Relaxed surfaces of Zr8O3N2 (C2/m)

Miller indices refer to the conventional cell with roughly a = 10.6 Å, b = 6.5 Å, c = 5.7 Å, beta = 90.3°. A slab's termination, or an adsorbate's site, needn't be the most stable one. Unless it was free, the lattice is the bulk crystal's, which may come from another functional.

A (100) slab with H added as an adsorbate (HN8O12Zr32), relaxed in RPBE with the first 37 atoms held:
53
Lattice="5.7125 0 0 0 13.0795 0 0 0 25.6109" pbc="T T F"
O 0.003 6.54 6.398
O 2.806 1.663 6.649
O 2.806 11.416 6.649
Zr 3.815 0 7.514
Zr 0.802 4.992 7.539
Zr 0.802 8.088 7.539
Zr 3.845 3.211 7.637
Zr 3.849 6.54 7.62
Zr 3.845 9.869 7.637
Zr 0.997 1.626 7.693
Zr 0.997 11.454 7.693
N 0.033 3.287 8.844
N 0.033 9.793 8.844
N 0.001 0 8.935
N 0.01 6.54 9.012
Zr 1.93 0 10.196
Zr 4.832 1.637 10.157
Zr 1.862 3.284 10.155
Zr 4.836 4.897 10.191
Zr 1.929 6.54 10.168
Zr 4.836 8.183 10.191
Zr 1.862 9.796 10.155
Zr 4.832 11.443 10.157
O 2.886 1.677 11.555
O 0.03 3.262 11.555
O 2.886 4.877 11.555
O 2.886 8.203 11.555
O 0.03 9.818 11.555
O 2.886 11.402 11.555
Zr 3.842 0 12.915
Zr 0.936 4.897 12.92
Zr 3.843 6.54 12.943
Zr 0.936 8.183 12.92
Zr 0.941 1.637 12.954
Zr 3.91 3.284 12.956
Zr 3.91 9.796 12.956
Zr 0.941 11.443 12.954
N 0.055 6.548 14.1
N 0.057 13.072 14.175
N 0.032 3.284 14.281
N 0.022 9.792 14.262
Zr 4.771 1.612 15.412
Zr 4.767 11.452 15.425
Zr 1.913 3.233 15.471
Zr 4.89 5 15.504
Zr 1.887 6.506 15.503
Zr 1.922 9.877 15.481
Zr 1.948 0.022 15.607
Zr 4.978 8.106 15.59
O 2.986 1.673 16.467
H 2.979 4.904 16.497
O 2.956 11.421 16.467
O 0.012 6.547 16.706

A (100) slab with H added as an adsorbate (HN8O12Zr32), relaxed in RPBE with the first 37 atoms held:
53
Lattice="5.7125 0 0 0 13.0795 0 0 0 25.6109" pbc="T T F"
O 0.003 6.54 6.398
O 2.806 1.663 6.649
O 2.806 11.416 6.649
Zr 3.815 0 7.514
Zr 0.802 4.992 7.539
Zr 0.802 8.088 7.539
Zr 3.845 3.211 7.637
Zr 3.849 6.54 7.62
Zr 3.845 9.869 7.637
Zr 0.997 1.626 7.693
Zr 0.997 11.454 7.693
N 0.033 3.287 8.844
N 0.033 9.793 8.844
N 0.001 0 8.935
N 0.01 6.54 9.012
Zr 1.93 0 10.196
Zr 4.832 1.637 10.157
Zr 1.862 3.284 10.155
Zr 4.836 4.897 10.191
Zr 1.929 6.54 10.168
Zr 4.836 8.183 10.191
Zr 1.862 9.796 10.155
Zr 4.832 11.443 10.157
O 2.886 1.677 11.555
O 0.03 3.262 11.555
O 2.886 4.877 11.555
O 2.886 8.203 11.555
O 0.03 9.818 11.555
O 2.886 11.402 11.555
Zr 3.842 0 12.915
Zr 0.936 4.897 12.92
Zr 3.843 6.54 12.943
Zr 0.936 8.183 12.92
Zr 0.941 1.637 12.954
Zr 3.91 3.284 12.956
Zr 3.91 9.796 12.956
Zr 0.941 11.443 12.954
N 0.056 6.542 14.102
N 0.056 0.004 14.19
N 0.022 3.278 14.282
N 0.023 9.79 14.264
Zr 4.719 1.616 15.421
Zr 4.76 11.446 15.413
Zr 1.885 3.2 15.468
Zr 1.934 6.53 15.489
Zr 1.914 9.888 15.477
Zr 1.887 0.011 15.644
Zr 4.973 5.007 15.569
Zr 4.972 8.092 15.577
H 0.702 1.637 16.418
O 3.005 1.664 16.484
O 2.959 11.439 16.461
O 0.055 6.55 16.718

A (100) slab with OH added as an adsorbate (HN8O13Zr32), relaxed in RPBE with the first 37 atoms held:
54
Lattice="5.7125 0 0 0 13.0795 0 0 0 25.6109" pbc="T T F"
O 0.003 6.54 6.398
O 2.806 1.663 6.649
O 2.806 11.416 6.649
Zr 3.815 0 7.514
Zr 0.802 4.992 7.539
Zr 0.802 8.088 7.539
Zr 3.845 3.211 7.637
Zr 3.849 6.54 7.62
Zr 3.845 9.869 7.637
Zr 0.997 1.626 7.693
Zr 0.997 11.454 7.693
N 0.033 3.287 8.844
N 0.033 9.793 8.844
N 0.001 0 8.935
N 0.01 6.54 9.012
Zr 1.93 0 10.196
Zr 4.832 1.637 10.157
Zr 1.862 3.284 10.155
Zr 4.836 4.897 10.191
Zr 1.929 6.54 10.168
Zr 4.836 8.183 10.191
Zr 1.862 9.796 10.155
Zr 4.832 11.443 10.157
O 2.886 1.677 11.555
O 0.03 3.262 11.555
O 2.886 4.877 11.555
O 2.886 8.203 11.555
O 0.03 9.818 11.555
O 2.886 11.402 11.555
Zr 3.842 0 12.915
Zr 0.936 4.897 12.92
Zr 3.843 6.54 12.943
Zr 0.936 8.183 12.92
Zr 0.941 1.637 12.954
Zr 3.91 3.284 12.956
Zr 3.91 9.796 12.956
Zr 0.941 11.443 12.954
N 0.088 6.538 14.221
N 0.054 13.073 14.174
N 0.048 3.293 14.287
N 0.035 9.795 14.268
Zr 4.777 1.625 15.405
Zr 4.814 4.997 15.446
Zr 4.783 11.436 15.416
Zr 2.072 6.599 15.512
Zr 4.894 8.076 15.525
Zr 1.901 9.9 15.521
Zr 1.873 3.15 15.622
Zr 1.931 13.063 15.596
O 2.973 1.641 16.499
O 2.972 11.414 16.482
O 3.888 6.564 16.628
O 1.048 4.956 16.768
H 0.902 5.033 17.725

A (100) slab with OH added as an adsorbate (HN8O13Zr32), relaxed in RPBE with the first 37 atoms held:
54
Lattice="5.7125 0 0 0 13.0795 0 0 0 25.6109" pbc="T T F"
O 0.003 6.54 6.398
O 2.806 1.663 6.649
O 2.806 11.416 6.649
Zr 3.815 0 7.514
Zr 0.802 4.992 7.539
Zr 0.802 8.088 7.539
Zr 3.845 3.211 7.637
Zr 3.849 6.54 7.62
Zr 3.845 9.869 7.637
Zr 0.997 1.626 7.693
Zr 0.997 11.454 7.693
N 0.033 3.287 8.844
N 0.033 9.793 8.844
N 0.001 0 8.935
N 0.01 6.54 9.012
Zr 1.93 0 10.196
Zr 4.832 1.637 10.157
Zr 1.862 3.284 10.155
Zr 4.836 4.897 10.191
Zr 1.929 6.54 10.168
Zr 4.836 8.183 10.191
Zr 1.862 9.796 10.155
Zr 4.832 11.443 10.157
O 2.886 1.677 11.555
O 0.03 3.262 11.555
O 2.886 4.877 11.555
O 2.886 8.203 11.555
O 0.03 9.818 11.555
O 2.886 11.402 11.555
Zr 3.842 0 12.915
Zr 0.936 4.897 12.92
Zr 3.843 6.54 12.943
Zr 0.936 8.183 12.92
Zr 0.941 1.637 12.954
Zr 3.91 3.284 12.956
Zr 3.91 9.796 12.956
Zr 0.941 11.443 12.954
N 0.061 6.53 14.097
N 0.06 0.009 14.171
N 0.026 3.287 14.258
N 0.03 9.794 14.272
Zr 4.776 1.628 15.426
Zr 4.78 11.472 15.408
Zr 1.932 3.198 15.484
Zr 1.888 6.576 15.515
Zr 4.883 8.083 15.508
Zr 1.901 9.849 15.49
Zr 4.992 4.969 15.575
Zr 1.951 13.055 15.605
O 2.964 1.657 16.471
O 3.001 11.411 16.473
O 0.011 6.544 16.714
O 2.995 8.195 16.773
H 3 8.198 17.747

A (100) slab with H added as an adsorbate (HN8O12Zr32), relaxed in RPBE with the first 37 atoms held:
53
Lattice="5.7125 0 0 0 13.0795 0 0 0 25.6109" pbc="T T F"
O 0.003 6.54 6.398
O 2.806 1.663 6.649
O 2.806 11.416 6.649
Zr 3.815 0 7.514
Zr 0.802 4.992 7.539
Zr 0.802 8.088 7.539
Zr 3.845 3.211 7.637
Zr 3.849 6.54 7.62
Zr 3.845 9.869 7.637
Zr 0.997 1.626 7.693
Zr 0.997 11.454 7.693
N 0.033 3.287 8.844
N 0.033 9.793 8.844
N 0.001 0 8.935
N 0.01 6.54 9.012
Zr 1.93 0 10.196
Zr 4.832 1.637 10.157
Zr 1.862 3.284 10.155
Zr 4.836 4.897 10.191
Zr 1.929 6.54 10.168
Zr 4.836 8.183 10.191
Zr 1.862 9.796 10.155
Zr 4.832 11.443 10.157
O 2.886 1.677 11.555
O 0.03 3.262 11.555
O 2.886 4.877 11.555
O 2.886 8.203 11.555
O 0.03 9.818 11.555
O 2.886 11.402 11.555
Zr 3.842 0 12.915
Zr 0.936 4.897 12.92
Zr 3.843 6.54 12.943
Zr 0.936 8.183 12.92
Zr 0.941 1.637 12.954
Zr 3.91 3.284 12.956
Zr 3.91 9.796 12.956
Zr 0.941 11.443 12.954
N 0.056 -0.001 14.179
N 0.077 6.548 14.208
N 0.033 3.292 14.272
N 0.051 9.787 14.276
Zr 4.795 1.642 15.416
Zr 4.8 11.438 15.414
Zr 1.908 3.172 15.508
Zr 4.941 5.021 15.544
Zr 2.074 6.511 15.494
Zr 4.869 8.084 15.484
Zr 1.952 0.006 15.592
Zr 1.907 9.908 15.564
H 1.005 8.155 16.417
O 2.984 1.663 16.476
O 2.985 11.424 16.481
O 3.868 6.51 16.595

A (100) slab with H added as an adsorbate (HN8O12Zr32), relaxed in RPBE with the first 37 atoms held:
53
Lattice="5.7125 0 0 0 13.0795 0 0 0 25.6109" pbc="T T F"
O 0.003 6.54 6.398
O 2.806 1.663 6.649
O 2.806 11.416 6.649
Zr 3.815 0 7.514
Zr 0.802 4.992 7.539
Zr 0.802 8.088 7.539
Zr 3.845 3.211 7.637
Zr 3.849 6.54 7.62
Zr 3.845 9.869 7.637
Zr 0.997 1.626 7.693
Zr 0.997 11.454 7.693
N 0.033 3.287 8.844
N 0.033 9.793 8.844
N 0.001 0 8.935
N 0.01 6.54 9.012
Zr 1.93 0 10.196
Zr 4.832 1.637 10.157
Zr 1.862 3.284 10.155
Zr 4.836 4.897 10.191
Zr 1.929 6.54 10.168
Zr 4.836 8.183 10.191
Zr 1.862 9.796 10.155
Zr 4.832 11.443 10.157
O 2.886 1.677 11.555
O 0.03 3.262 11.555
O 2.886 4.877 11.555
O 2.886 8.203 11.555
O 0.03 9.818 11.555
O 2.886 11.402 11.555
Zr 3.842 0 12.915
Zr 0.936 4.897 12.92
Zr 3.843 6.54 12.943
Zr 0.936 8.183 12.92
Zr 0.941 1.637 12.954
Zr 3.91 3.284 12.956
Zr 3.91 9.796 12.956
Zr 0.941 11.443 12.954
N 0.037 0.013 14.191
N 0.044 3.291 14.227
N 0.049 6.525 14.208
N 0.041 9.787 14.269
Zr 4.801 1.677 15.445
Zr 4.795 11.44 15.414
Zr 1.874 3.173 15.534
Zr 2.106 6.533 15.458
Zr 4.944 8.051 15.535
Zr 1.907 9.911 15.507
Zr 1.964 0.003 15.578
Zr 4.964 4.973 15.579
O 2.961 1.651 16.483
O 2.986 11.419 16.47
O 3.912 6.524 16.591
H 0.049 3.232 16.712
